Relaxed structures from a DFT study of an adlayer of CO on Si-terminated NiSi2(111)

They can include metastable forms and reference structures, such as a clean host or a free molecule. Learned potentials proposed many of the starting structures, and made any amorphous part.

A slab (C13Ni36O13Si72), relaxed in rev-vdW-DF2 with the first 54 atoms held:
134
Lattice="11.5344 0 0 -5.7672 9.9891 0 0 0 27.5" pbc="T T F"
Si 0 2.22 6
Si 3.845 2.22 6
Si 7.69 2.22 6
Si -1.922 5.55 6
Si 1.922 5.55 6
Si 5.767 5.55 6
Si -3.845 8.879 6
Si 0 8.879 6
Si 3.845 8.879 6
Ni 1.922 1.11 6.785
Ni 5.767 1.11 6.785
Ni 9.612 1.11 6.785
Ni 0 4.44 6.785
Ni 3.845 4.44 6.785
Ni 7.69 4.44 6.785
Ni -1.922 7.769 6.785
Ni 1.922 7.769 6.785
Ni 5.767 7.769 6.785
Si 0 0 7.57
Si 3.845 0 7.57
Si 7.69 0 7.57
Si -1.922 3.33 7.57
Si 1.922 3.33 7.57
Si 5.767 3.33 7.57
Si -3.845 6.659 7.57
Si 0 6.659 7.57
Si 3.845 6.659 7.57
Si 1.922 1.11 9.139
Si 5.767 1.11 9.139
Si 9.612 1.11 9.139
Si 0 4.44 9.139
Si 3.845 4.44 9.139
Si 7.69 4.44 9.139
Si -1.922 7.769 9.139
Si 1.922 7.769 9.139
Si 5.767 7.769 9.139
Ni 0 0 9.924
Ni 3.845 0 9.924
Ni 7.69 0 9.924
Ni -1.922 3.33 9.924
Ni 1.922 3.33 9.924
Ni 5.767 3.33 9.924
Ni -3.845 6.659 9.924
Ni 0 6.659 9.924
Ni 3.845 6.659 9.924
Si 0 2.22 10.709
Si 3.845 2.22 10.709
Si 7.69 2.22 10.709
Si -1.922 5.55 10.709
Si 1.922 5.55 10.709
Si 5.767 5.55 10.709
Si -3.845 8.879 10.709
Si 0 8.879 10.709
Si 3.845 8.879 10.709
Si 7.686 0.014 12.29
Si -1.855 3.346 12.283
Si 1.953 3.306 12.271
Si 5.806 3.338 12.277
Si -3.789 6.627 12.27
Si 0.028 6.661 12.274
Si 3.862 6.655 12.28
Si -5.733 9.932 12.287
Si -1.917 9.953 12.27
Ni 0.045 2.159 13.017
Ni 3.886 2.193 13.036
Ni 7.754 2.269 13.032
Ni 3.827 8.882 13.027
Ni 1.945 5.524 13.058
Ni -1.851 5.569 13.135
Ni 5.796 5.564 13.05
Ni -3.797 8.795 13.115
Ni -0.023 8.874 13.093
Si 1.977 1.057 13.814
Si 5.841 1.135 13.812
Si 9.643 1.106 13.848
Si 3.883 4.42 13.789
Si 1.904 7.747 13.835
Si 0.056 4.356 13.861
Si 7.73 4.499 13.891
Si 5.729 7.776 13.87
Si -1.868 7.747 14.089
Si 0.119 2.064 15.364
Si 3.849 2.181 15.38
Si 7.833 2.369 15.373
Si 1.994 5.529 15.415
Si 5.777 5.553 15.431
Si 3.741 8.886 15.373
Si -1.734 5.483 15.521
Si -3.866 8.794 15.475
Si 0.04 8.962 15.472
Ni 1.995 0.955 16.145
Ni 5.897 1.249 16.083
Ni 3.901 4.385 16.067
Ni 9.646 1.131 16.183
Ni 0.18 4.248 16.156
Ni 5.621 7.743 16.177
Ni 1.876 7.776 16.162
Ni 7.779 4.56 16.27
Ni -1.765 7.77 16.651
Si 5.835 3.388 16.844
Si 7.63 6.738 16.867
Si 4.016 0.207 16.957
Si 2.11 3.163 16.977
Si 0.244 6.398 17.015
Si 3.728 6.56 16.965
Si 7.733 0.586 17.26
Si -1.35 3.011 17.324
Si 5.249 9.722 17.284
C 1.228 0.343 17.868
C 1.756 8.742 17.891
C 8.753 4.191 17.974
C -1.637 7.814 18.44
C 7.042 6.966 18.61
C 3.989 1.162 18.685
C 2.911 2.601 18.719
C 5.799 3.728 18.658
C 1.109 5.936 18.745
C 2.907 6.126 18.728
C 7.755 1.488 18.948
O 1.722 0.178 18.955
C -0.563 2.527 18.999
O 1.477 8.392 19.006
C 4.485 9.287 18.972
O 8.665 4.708 19.051
O -1.59 7.846 19.591
O 4.62 0.979 19.676
O 0.649 5.497 19.745
O 6.698 7.082 19.702
O 2.781 3.085 19.795
O 5.774 4.01 19.773
O 3.437 5.974 19.778
O 7.754 1.539 20.1
O -0.419 2.517 20.139
O 4.436 9.162 20.115

A slab (C13Ni36O13Si72), relaxed in rev-vdW-DF2 with the first 54 atoms held:
134
Lattice="11.5344 0 0 -5.7672 9.9891 0 0 0 27.5" pbc="T T F"
Si 0 2.22 6
Si 3.845 2.22 6
Si 7.69 2.22 6
Si -1.922 5.55 6
Si 1.922 5.55 6
Si 5.767 5.55 6
Si -3.845 8.879 6
Si 0 8.879 6
Si 3.845 8.879 6
Ni 1.922 1.11 6.785
Ni 5.767 1.11 6.785
Ni 9.612 1.11 6.785
Ni 0 4.44 6.785
Ni 3.845 4.44 6.785
Ni 7.69 4.44 6.785
Ni -1.922 7.769 6.785
Ni 1.922 7.769 6.785
Ni 5.767 7.769 6.785
Si 0 0 7.57
Si 3.845 0 7.57
Si 7.69 0 7.57
Si -1.922 3.33 7.57
Si 1.922 3.33 7.57
Si 5.767 3.33 7.57
Si -3.845 6.659 7.57
Si 0 6.659 7.57
Si 3.845 6.659 7.57
Si 1.922 1.11 9.139
Si 5.767 1.11 9.139
Si 9.612 1.11 9.139
Si 0 4.44 9.139
Si 3.845 4.44 9.139
Si 7.69 4.44 9.139
Si -1.922 7.769 9.139
Si 1.922 7.769 9.139
Si 5.767 7.769 9.139
Ni 0 0 9.924
Ni 3.845 0 9.924
Ni 7.69 0 9.924
Ni -1.922 3.33 9.924
Ni 1.922 3.33 9.924
Ni 5.767 3.33 9.924
Ni -3.845 6.659 9.924
Ni 0 6.659 9.924
Ni 3.845 6.659 9.924
Si 0 2.22 10.709
Si 3.845 2.22 10.709
Si 7.69 2.22 10.709
Si -1.922 5.55 10.709
Si 1.922 5.55 10.709
Si 5.767 5.55 10.709
Si -3.845 8.879 10.709
Si 0 8.879 10.709
Si 3.845 8.879 10.709
Si 7.673 0.006 12.27
Si -1.854 3.335 12.282
Si 1.964 3.283 12.284
Si 5.812 3.328 12.272
Si -3.79 6.642 12.281
Si 3.833 6.635 12.275
Si 0.019 6.681 12.272
Si 5.785 9.937 12.281
Si -1.917 9.969 12.272
Ni 0.05 2.154 13.029
Ni 7.753 2.239 13.026
Ni 5.795 5.558 13.037
Ni 3.811 8.861 13.006
Ni 3.933 2.192 13.094
Ni 1.897 5.496 13.062
Ni -1.848 5.569 13.121
Ni -3.815 8.831 13.093
Ni -0.025 8.908 13.149
Si 9.641 1.082 13.833
Si 3.868 4.433 13.781
Si 7.73 4.454 13.819
Si 1.906 7.731 13.83
Si 5.728 7.778 13.813
Si 1.992 1.073 13.858
Si 5.891 1.176 13.945
Si 0.023 4.325 13.932
Si -1.927 7.761 14.039
Si 3.685 8.866 15.345
Si 0.083 2.06 15.38
Si 3.942 2.209 15.45
Si 7.811 2.297 15.388
Si 1.893 5.526 15.41
Si 5.811 5.515 15.367
Si -1.817 5.489 15.464
Si -3.955 8.793 15.464
Si 0.034 9.072 15.46
Ni 3.861 4.461 16.062
Ni 5.59 7.751 16.099
Ni 2.028 1.03 16.219
Ni 9.661 1.034 16.164
Ni 7.794 4.48 16.151
Ni 1.799 7.754 16.202
Ni 0.102 4.225 16.375
Ni 5.934 1.325 16.455
Ni -2.131 7.665 16.653
Si -0.057 6.614 16.77
Si 3.755 6.647 16.829
Si -1.829 9.956 16.781
Si 2.076 3.235 16.873
Si 5.827 3.57 17.001
Si 7.365 6.585 17.001
Si 5.33 9.683 17.305
Si 7.883 0.531 17.414
Si -1.468 2.867 17.359
C 8.669 4.1 17.899
C 1.295 0.406 17.971
C 1.644 8.691 17.965
C 4.978 0.811 18.139
C 0.112 5.306 18.11
C -2.084 7.699 18.45
C 3.462 6.461 18.64
C 2.454 3.224 18.684
C 5.852 4.493 18.748
C 6.564 6.091 18.727
C -0.691 2.34 19.016
O 8.544 4.606 18.985
O 1.173 8.339 19.006
C 4.488 9.234 18.97
O 1.78 0.28 19.054
C 7.989 1.436 19.086
O 5.045 0.998 19.304
O 0.193 5.114 19.276
O -2.022 7.721 19.598
O 6.434 6.74 19.72
O 2.633 3.255 19.818
O 5.443 4.122 19.803
O 3.25 6.302 19.76
O 4.476 9.139 20.122
O 7.911 1.596 20.223
O -0.517 2.271 20.152

A slab (C13Ni36O13Si72), relaxed in rev-vdW-DF2 with the first 54 atoms held:
134
Lattice="11.5344 0 0 -5.7672 9.9891 0 0 0 27.5" pbc="T T F"
Si 0 2.22 6
Si 3.845 2.22 6
Si 7.69 2.22 6
Si -1.922 5.55 6
Si 1.922 5.55 6
Si 5.767 5.55 6
Si -3.845 8.879 6
Si 0 8.879 6
Si 3.845 8.879 6
Ni 1.922 1.11 6.785
Ni 5.767 1.11 6.785
Ni 9.612 1.11 6.785
Ni 0 4.44 6.785
Ni 3.845 4.44 6.785
Ni 7.69 4.44 6.785
Ni -1.922 7.769 6.785
Ni 1.922 7.769 6.785
Ni 5.767 7.769 6.785
Si 0 0 7.57
Si 3.845 0 7.57
Si 7.69 0 7.57
Si -1.922 3.33 7.57
Si 1.922 3.33 7.57
Si 5.767 3.33 7.57
Si -3.845 6.659 7.57
Si 0 6.659 7.57
Si 3.845 6.659 7.57
Si 1.922 1.11 9.139
Si 5.767 1.11 9.139
Si 9.612 1.11 9.139
Si 0 4.44 9.139
Si 3.845 4.44 9.139
Si 7.69 4.44 9.139
Si -1.922 7.769 9.139
Si 1.922 7.769 9.139
Si 5.767 7.769 9.139
Ni 0 0 9.924
Ni 3.845 0 9.924
Ni 7.69 0 9.924
Ni -1.922 3.33 9.924
Ni 1.922 3.33 9.924
Ni 5.767 3.33 9.924
Ni -3.845 6.659 9.924
Ni 0 6.659 9.924
Ni 3.845 6.659 9.924
Si 0 2.22 10.709
Si 3.845 2.22 10.709
Si 7.69 2.22 10.709
Si -1.922 5.55 10.709
Si 1.922 5.55 10.709
Si 5.767 5.55 10.709
Si -3.845 8.879 10.709
Si 0 8.879 10.709
Si 3.845 8.879 10.709
Si 7.669 0.009 12.285
Si -1.862 3.343 12.288
Si 1.979 3.285 12.269
Si 5.811 3.324 12.287
Si -3.797 6.649 12.282
Si 3.861 6.634 12.265
Si 0.018 6.689 12.273
Si -5.736 9.933 12.28
Si -1.932 9.965 12.274
Ni 0.064 2.168 12.981
Ni 7.75 2.245 13.04
Ni 1.923 5.509 13.026
Ni 3.825 8.849 12.975
Ni 3.913 2.184 13.095
Ni -1.854 5.583 13.1
Ni 5.796 5.564 13.066
Ni -3.824 8.826 13.137
Ni -0.046 8.912 13.149
Si 9.659 1.075 13.774
Si 3.868 4.428 13.785
Si 1.911 7.747 13.774
Si 1.97 1.079 13.9
Si 0.038 4.35 13.854
Si 7.739 4.473 13.861
Si 5.706 7.788 13.885
Si 5.881 1.174 13.98
Si -1.919 7.736 14.098
Si 0.087 2.073 15.321
Si 3.723 8.839 15.337
Si 7.827 2.312 15.402
Si 1.96 5.563 15.367
Si 5.809 5.551 15.423
Si 3.928 2.202 15.46
Si -1.776 5.453 15.478
Si -3.937 8.779 15.52
Si -0.022 8.993 15.492
Ni 9.695 1.005 16.029
Ni 3.868 4.449 16.057
Ni 1.802 7.779 16.063
Ni 0.163 4.252 16.156
Ni 7.824 4.484 16.199
Ni 5.584 7.778 16.201
Ni 2.029 1.018 16.275
Ni 5.92 1.351 16.452
Ni -1.912 7.587 16.645
Si -1.819 9.953 16.847
Si 2.055 3.256 16.86
Si 0.177 6.431 16.939
Si 3.673 6.626 16.949
Si 5.828 3.598 17.006
Si 7.419 6.616 17.027
Si 7.904 0.641 17.349
Si 5.244 9.802 17.509
Si -1.054 3.253 17.735
C 1.701 8.801 17.733
C 10.006 1.458 17.943
C 8.732 4.145 17.922
C 1.315 0.382 18.016
C 5.067 0.83 18.159
C -1.917 7.612 18.442
O 8.772 1.286 18.674
C 2.422 3.164 18.675
C 1.046 6.087 18.666
C 2.767 6.241 18.691
C 5.86 4.518 18.77
C 6.624 6.111 18.775
O 1.302 8.456 18.826
O 8.403 4.513 19.029
O 1.824 0.212 19.081
C 4.455 9.083 19.154
O 5.195 0.989 19.321
O -1.907 7.642 19.593
C -0.603 3.369 19.656
O 0.557 5.667 19.679
O 2.68 3.051 19.788
O 5.425 4.147 19.808
O 3.274 6.092 19.76
O 6.517 6.749 19.771
O 4.489 8.775 20.253
O -0.386 3.124 20.745

A slab (C13Ni36O13Si72), relaxed in rev-vdW-DF2 with the first 54 atoms held:
134
Lattice="11.5344 0 0 -5.7672 9.9891 0 0 0 27.5" pbc="T T F"
Si 0 2.22 6
Si 3.845 2.22 6
Si 7.69 2.22 6
Si -1.922 5.55 6
Si 1.922 5.55 6
Si 5.767 5.55 6
Si -3.845 8.879 6
Si 0 8.879 6
Si 3.845 8.879 6
Ni 1.922 1.11 6.785
Ni 5.767 1.11 6.785
Ni 9.612 1.11 6.785
Ni 0 4.44 6.785
Ni 3.845 4.44 6.785
Ni 7.69 4.44 6.785
Ni -1.922 7.769 6.785
Ni 1.922 7.769 6.785
Ni 5.767 7.769 6.785
Si 0 0 7.57
Si 3.845 0 7.57
Si 7.69 0 7.57
Si -1.922 3.33 7.57
Si 1.922 3.33 7.57
Si 5.767 3.33 7.57
Si -3.845 6.659 7.57
Si 0 6.659 7.57
Si 3.845 6.659 7.57
Si 1.922 1.11 9.139
Si 5.767 1.11 9.139
Si 9.612 1.11 9.139
Si 0 4.44 9.139
Si 3.845 4.44 9.139
Si 7.69 4.44 9.139
Si -1.922 7.769 9.139
Si 1.922 7.769 9.139
Si 5.767 7.769 9.139
Ni 0 0 9.924
Ni 3.845 0 9.924
Ni 7.69 0 9.924
Ni -1.922 3.33 9.924
Ni 1.922 3.33 9.924
Ni 5.767 3.33 9.924
Ni -3.845 6.659 9.924
Ni 0 6.659 9.924
Ni 3.845 6.659 9.924
Si 0 2.22 10.709
Si 3.845 2.22 10.709
Si 7.69 2.22 10.709
Si -1.922 5.55 10.709
Si 1.922 5.55 10.709
Si 5.767 5.55 10.709
Si -3.845 8.879 10.709
Si 0 8.879 10.709
Si 3.845 8.879 10.709
Si 7.673 0.006 12.27
Si -1.854 3.335 12.282
Si 1.964 3.282 12.285
Si 5.812 3.327 12.272
Si -3.79 6.641 12.281
Si 3.833 6.634 12.275
Si 0.019 6.68 12.272
Si 5.785 9.936 12.281
Si -1.917 9.968 12.272
Ni 0.05 2.153 13.029
Ni 7.753 2.238 13.026
Ni 5.795 5.556 13.037
Ni 3.811 8.86 13.007
Ni 3.933 2.19 13.094
Ni 1.897 5.495 13.062
Ni -1.848 5.569 13.121
Ni -3.815 8.829 13.093
Ni -0.025 8.907 13.149
Si 9.64 1.081 13.833
Si 3.868 4.432 13.781
Si 7.73 4.452 13.819
Si 1.906 7.73 13.83
Si 5.728 7.777 13.813
Si 1.992 1.072 13.857
Si 5.891 1.175 13.945
Si 0.023 4.324 13.932
Si -1.927 7.76 14.039
Si 3.685 8.864 15.345
Si 0.084 2.058 15.38
Si 7.811 2.295 15.389
Si 1.893 5.524 15.411
Si 5.811 5.513 15.367
Si 3.942 2.207 15.45
Si -1.817 5.487 15.464
Si -3.956 8.791 15.463
Si 0.035 9.07 15.46
Ni 3.861 4.459 16.062
Ni 5.59 7.748 16.099
Ni 2.028 1.028 16.218
Ni 9.661 1.032 16.164
Ni 7.795 4.478 16.151
Ni 1.799 7.752 16.202
Ni 0.102 4.223 16.374
Ni 5.934 1.322 16.455
Ni -2.131 7.663 16.652
Si -0.057 6.612 16.77
Si 3.755 6.645 16.829
Si -1.829 9.954 16.78
Si 2.076 3.233 16.874
Si 5.827 3.568 17.001
Si 7.364 6.583 17.001
Si 5.331 9.681 17.305
Si 7.883 0.529 17.414
Si -1.467 2.865 17.358
C 8.669 4.097 17.9
C 1.296 0.402 17.97
C 1.646 8.688 17.966
C 4.979 0.806 18.139
C 0.113 5.305 18.11
C -2.086 7.696 18.45
C 3.461 6.452 18.639
C 2.453 3.211 18.686
C 5.852 4.489 18.748
C 6.563 6.088 18.728
C -0.689 2.338 19.014
O 8.544 4.603 18.986
O 1.176 8.335 19.007
C 4.49 9.23 18.971
O 1.781 0.274 19.052
C 7.991 1.434 19.086
O 5.048 0.991 19.303
O 0.197 5.113 19.275
O -2.025 7.719 19.597
O 6.433 6.736 19.721
O 2.632 3.23 19.82
O 5.443 4.117 19.804
O 3.25 6.288 19.759
O 4.48 9.133 20.122
O 7.914 1.596 20.224
O -0.514 2.271 20.151

A slab (C13Ni36O13Si72), relaxed in rev-vdW-DF2 with the first 54 atoms held:
134
Lattice="11.5344 0 0 -5.7672 9.9891 0 0 0 27.5" pbc="T T F"
Si 0 2.22 6
Si 3.845 2.22 6
Si 7.69 2.22 6
Si -1.922 5.55 6
Si 1.922 5.55 6
Si 5.767 5.55 6
Si -3.845 8.879 6
Si 0 8.879 6
Si 3.845 8.879 6
Ni 1.922 1.11 6.785
Ni 5.767 1.11 6.785
Ni 9.612 1.11 6.785
Ni 0 4.44 6.785
Ni 3.845 4.44 6.785
Ni 7.69 4.44 6.785
Ni -1.922 7.769 6.785
Ni 1.922 7.769 6.785
Ni 5.767 7.769 6.785
Si 0 0 7.57
Si 3.845 0 7.57
Si 7.69 0 7.57
Si -1.922 3.33 7.57
Si 1.922 3.33 7.57
Si 5.767 3.33 7.57
Si -3.845 6.659 7.57
Si 0 6.659 7.57
Si 3.845 6.659 7.57
Si 1.922 1.11 9.139
Si 5.767 1.11 9.139
Si 9.612 1.11 9.139
Si 0 4.44 9.139
Si 3.845 4.44 9.139
Si 7.69 4.44 9.139
Si -1.922 7.769 9.139
Si 1.922 7.769 9.139
Si 5.767 7.769 9.139
Ni 0 0 9.924
Ni 3.845 0 9.924
Ni 7.69 0 9.924
Ni -1.922 3.33 9.924
Ni 1.922 3.33 9.924
Ni 5.767 3.33 9.924
Ni -3.845 6.659 9.924
Ni 0 6.659 9.924
Ni 3.845 6.659 9.924
Si 0 2.22 10.709
Si 3.845 2.22 10.709
Si 7.69 2.22 10.709
Si -1.922 5.55 10.709
Si 1.922 5.55 10.709
Si 5.767 5.55 10.709
Si -3.845 8.879 10.709
Si 0 8.879 10.709
Si 3.845 8.879 10.709
Si -1.868 3.325 12.283
Si 1.977 3.289 12.279
Si 5.801 3.307 12.284
Si 3.855 6.645 12.269
Si -3.809 6.671 12.276
Si 0.019 6.682 12.274
Si -5.723 9.933 12.281
Si -1.889 9.966 12.272
Si 1.919 9.987 12.278
Ni 0.063 2.152 13.022
Ni 7.743 2.23 13.021
Ni 1.928 5.528 13.036
Ni 5.8 5.547 13.026
Ni -1.892 5.579 13.048
Ni 3.834 8.861 13.018
Ni 3.912 2.182 13.142
Ni -3.786 8.851 13.163
Ni 0.014 8.893 13.159
Si 0.006 4.391 13.741
Si 9.645 1.085 13.81
Si 3.876 4.44 13.78
Si 7.733 4.454 13.817
Si 5.753 7.768 13.8
Si 1.99 1.076 13.932
Si 1.939 7.742 13.863
Si 5.876 1.151 13.983
Si -1.872 7.733 14.027
Si 0.15 2.103 15.379
Si 7.803 2.293 15.375
Si -1.851 5.534 15.44
Si 1.904 5.524 15.378
Si 5.823 5.513 15.365
Si 3.755 8.867 15.383
Si 3.892 2.205 15.522
Si 0.029 8.945 15.508
Si -3.83 8.793 15.556
Ni 0.005 4.284 15.999
Ni 9.696 1.076 16.115
Ni 3.868 4.468 16.057
Ni 7.767 4.475 16.149
Ni 5.691 7.74 16.067
Ni 1.874 7.731 16.238
Ni 5.951 1.309 16.465
Ni 1.934 1.091 16.692
Ni -1.909 7.62 16.685
Si 3.845 6.631 16.82
Si -1.808 9.965 16.821
Si 1.96 3.473 16.933
Si 5.688 9.868 16.935
Si 5.807 3.571 17.021
Si 0.118 6.387 16.955
Si 7.475 6.586 16.992
Si -1.443 3.002 17.221
Si 7.915 0.533 17.341
C 8.658 4.099 17.884
C 1.743 8.694 17.962
C 5.114 0.784 18.152
C 2.102 1.052 18.478
C -1.963 7.778 18.477
C 1.648 4.311 18.693
C 0.472 5.465 18.665
C 6.687 6.117 18.744
C 3.74 6.666 18.66
C 5.347 9.585 18.735
C 5.86 4.513 18.767
C -0.676 2.562 18.928
O 8.498 4.523 18.999
O 1.353 8.379 19.046
C 8.084 1.39 19.056
O 5.218 0.899 19.325
O 2.205 1.002 19.625
O -2.046 7.947 19.61
O 2.143 4.018 19.746
O -0.184 5.61 19.662
O 6.618 6.751 19.746
O 5.434 4.181 19.822
O 3.661 6.704 19.805
O 5.177 9.371 19.857
O -0.635 2.609 20.078
O 8.159 1.415 20.202

A slab (C14Ni36O14Si72), relaxed in rev-vdW-DF2 with the first 54 atoms held:
136
Lattice="11.5344 0 0 -5.7672 9.9891 0 0 0 27.5" pbc="T T F"
Si 0 2.22 6
Si 3.845 2.22 6
Si 7.69 2.22 6
Si -1.922 5.55 6
Si 1.922 5.55 6
Si 5.767 5.55 6
Si -3.845 8.879 6
Si 0 8.879 6
Si 3.845 8.879 6
Ni 1.922 1.11 6.785
Ni 5.767 1.11 6.785
Ni 9.612 1.11 6.785
Ni 0 4.44 6.785
Ni 3.845 4.44 6.785
Ni 7.69 4.44 6.785
Ni -1.922 7.769 6.785
Ni 1.922 7.769 6.785
Ni 5.767 7.769 6.785
Si 0 0 7.57
Si 3.845 0 7.57
Si 7.69 0 7.57
Si -1.922 3.33 7.57
Si 1.922 3.33 7.57
Si 5.767 3.33 7.57
Si -3.845 6.659 7.57
Si 0 6.659 7.57
Si 3.845 6.659 7.57
Si 1.922 1.11 9.139
Si 5.767 1.11 9.139
Si 9.612 1.11 9.139
Si 0 4.44 9.139
Si 3.845 4.44 9.139
Si 7.69 4.44 9.139
Si -1.922 7.769 9.139
Si 1.922 7.769 9.139
Si 5.767 7.769 9.139
Ni 0 0 9.924
Ni 3.845 0 9.924
Ni 7.69 0 9.924
Ni -1.922 3.33 9.924
Ni 1.922 3.33 9.924
Ni 5.767 3.33 9.924
Ni -3.845 6.659 9.924
Ni 0 6.659 9.924
Ni 3.845 6.659 9.924
Si 0 2.22 10.709
Si 3.845 2.22 10.709
Si 7.69 2.22 10.709
Si -1.922 5.55 10.709
Si 1.922 5.55 10.709
Si 5.767 5.55 10.709
Si -3.845 8.879 10.709
Si 0 8.879 10.709
Si 3.845 8.879 10.709
Si 7.706 0.003 12.282
Si 1.944 3.299 12.274
Si 5.798 3.316 12.289
Si 9.621 3.301 12.273
Si 0.014 6.638 12.258
Si -3.81 6.654 12.256
Si 3.882 6.659 12.272
Si -5.747 9.954 12.266
Si -1.883 9.958 12.274
Ni 0.013 2.176 12.989
Ni 1.934 5.543 13.006
Ni 3.868 2.18 13.072
Ni -1.905 5.522 13.088
Ni 5.825 5.56 13.09
Ni 0.05 8.838 13.098
Ni -3.816 8.871 13.112
Ni 3.848 8.881 13.064
Ni 7.713 2.217 13.159
Si 3.862 4.438 13.736
Si 0.036 4.375 13.765
Si 1.909 1.126 13.874
Si 5.786 1.089 13.906
Si 9.666 1.105 13.894
Si 7.725 4.432 13.915
Si -1.895 7.723 13.864
Si 1.989 7.7 13.894
Si 5.76 7.783 13.899
Si 1.926 5.436 15.345
Si 0.027 2.122 15.361
Si 3.869 2.229 15.409
Si 5.869 5.56 15.448
Si 0.027 8.722 15.403
Si -3.776 8.868 15.423
Si 3.892 8.863 15.403
Si 7.7 2.255 15.529
Si -1.878 5.459 15.463
Ni -0.003 4.26 16.026
Ni 3.873 4.487 16.004
Ni 9.663 1.095 16.334
Ni 1.911 1.192 16.343
Ni 5.767 1.097 16.433
Ni 2.065 7.619 16.433
Ni 5.754 7.94 16.445
Si 1.922 9.893 16.583
Ni 7.694 4.357 16.654
Si -3.786 6.672 16.681
Ni -1.699 7.633 16.654
Si -1.917 9.917 16.712
Si 0.185 6.382 16.888
Si -1.81 3.277 16.997
Si 5.624 3.378 16.986
Si 4.008 6.533 16.991
Si 0.03 0.141 17.109
Si 2.361 3.323 17.319
C 8.743 0.479 18.029
C 2.683 0.606 18.044
C 0.7 3.925 17.992
C 6.667 7.442 18.084
C 5.792 0.764 18.22
C 1.765 7.849 18.204
C 7.87 4.74 18.41
C -1.76 7.77 18.45
C 0.348 5.281 18.493
O 0.149 2.934 18.84
C 5.005 3.482 18.842
C 4.079 6.323 18.835
C -1.266 3.044 18.866
C 3.442 3.388 18.968
C 0.069 0.264 19.137
O 2.433 0.498 19.208
O 8.783 0.463 19.208
O 6.679 7.596 19.261
O 1.607 7.981 19.343
O 5.805 0.569 19.356
O 8.034 5.076 19.497
O -0.174 5.511 19.568
O -1.845 7.928 19.582
O 5.708 3.542 19.821
O 9.647 2.812 19.854
O 2.907 3.49 20.044
O 4.101 6.358 19.985
O 11.251 0.165 20.21

A slab (C14Ni36O14Si72), relaxed in rev-vdW-DF2 with the first 54 atoms held:
136
Lattice="11.5344 0 0 -5.7672 9.9891 0 0 0 27.5" pbc="T T F"
Si 0 2.22 6
Si 3.845 2.22 6
Si 7.69 2.22 6
Si -1.922 5.55 6
Si 1.922 5.55 6
Si 5.767 5.55 6
Si -3.845 8.879 6
Si 0 8.879 6
Si 3.845 8.879 6
Ni 1.922 1.11 6.785
Ni 5.767 1.11 6.785
Ni 9.612 1.11 6.785
Ni 0 4.44 6.785
Ni 3.845 4.44 6.785
Ni 7.69 4.44 6.785
Ni -1.922 7.769 6.785
Ni 1.922 7.769 6.785
Ni 5.767 7.769 6.785
Si 0 0 7.57
Si 3.845 0 7.57
Si 7.69 0 7.57
Si -1.922 3.33 7.57
Si 1.922 3.33 7.57
Si 5.767 3.33 7.57
Si -3.845 6.659 7.57
Si 0 6.659 7.57
Si 3.845 6.659 7.57
Si 1.922 1.11 9.139
Si 5.767 1.11 9.139
Si 9.612 1.11 9.139
Si 0 4.44 9.139
Si 3.845 4.44 9.139
Si 7.69 4.44 9.139
Si -1.922 7.769 9.139
Si 1.922 7.769 9.139
Si 5.767 7.769 9.139
Ni 0 0 9.924
Ni 3.845 0 9.924
Ni 7.69 0 9.924
Ni -1.922 3.33 9.924
Ni 1.922 3.33 9.924
Ni 5.767 3.33 9.924
Ni -3.845 6.659 9.924
Ni 0 6.659 9.924
Ni 3.845 6.659 9.924
Si 0 2.22 10.709
Si 3.845 2.22 10.709
Si 7.69 2.22 10.709
Si -1.922 5.55 10.709
Si 1.922 5.55 10.709
Si 5.767 5.55 10.709
Si -3.845 8.879 10.709
Si 0 8.879 10.709
Si 3.845 8.879 10.709
Si 1.933 3.321 12.274
Si 5.813 3.327 12.291
Si 9.614 3.273 12.27
Si -3.813 6.649 12.26
Si -0.006 6.647 12.278
Si 3.875 6.657 12.276
Si -5.725 9.947 12.259
Si 1.952 9.927 12.286
Si -1.897 9.986 12.277
Ni 3.881 2.248 13.005
Ni -1.928 5.483 13.047
Ni 1.928 5.562 13.007
Ni 7.699 2.133 13.112
Ni 0.008 2.162 13.054
Ni 5.81 5.584 13.103
Ni -3.804 8.845 13.087
Ni 3.916 8.849 13.128
Ni -0.001 8.862 13.06
Si 1.98 1.109 13.788
Si 0.038 4.405 13.77
Si 3.833 4.476 13.816
Si 5.721 1.074 13.88
Si 9.643 1.071 13.925
Si 7.681 4.369 13.851
Si -1.891 7.705 13.879
Si 1.917 7.757 13.859
Si 5.85 7.787 13.989
Si 3.862 2.333 15.348
Si -0.01 2.156 15.397
Si -1.962 5.463 15.366
Si 1.836 5.569 15.39
Si 5.811 5.577 15.446
Si -0.08 8.82 15.446
Si 7.736 2.123 15.464
Si 3.946 8.831 15.483
Si -3.733 8.954 15.454
Ni -0.025 4.368 16.045
Ni 2.019 1.193 16.08
Ni 3.857 4.566 16.111
Ni 5.702 1.119 16.25
Ni 7.641 4.278 16.243
Ni 1.957 7.783 16.164
Ni -1.929 7.652 16.26
Ni 9.71 1.033 16.534
Ni 5.821 7.843 16.559
Si 1.915 9.922 16.704
Si -3.798 6.59 16.774
Si -1.869 3.342 16.945
Si 5.654 3.32 16.945
Si 3.831 6.68 16.899
Si 0.277 0.117 17.069
Si 1.398 3.003 17.329
Si 3.785 0.727 17.435
Si -0.517 6.146 17.366
C 2.686 4.319 17.604
C 0.879 7.406 17.847
C -2.038 8.799 17.943
C 6.566 0.7 18.009
C 7.607 5.22 18.066
C 9.476 0.577 18.283
C 5.983 7.637 18.344
O 2.491 5.061 18.656
C 3.384 6.349 18.748
C 4.971 3.215 18.802
C 0.826 0.646 18.947
C -1.629 3.771 18.854
O 0.929 7.951 18.907
C 4.037 1.854 19.041
C 0.944 2.232 19.046
C -1.021 5.25 19.048
O -2.185 8.415 19.058
O 6.477 0.99 19.155
O 7.471 4.988 19.214
O 9.4 0.204 19.371
O 6.092 7.443 19.471
O 5.036 4.036 19.664
O 9.571 3.092 19.779
O 3.425 6.894 19.786
O -4.67 9.925 19.865
O 3.624 1.645 20.141
O 0.929 2.774 20.117
O -0.791 5.686 20.138
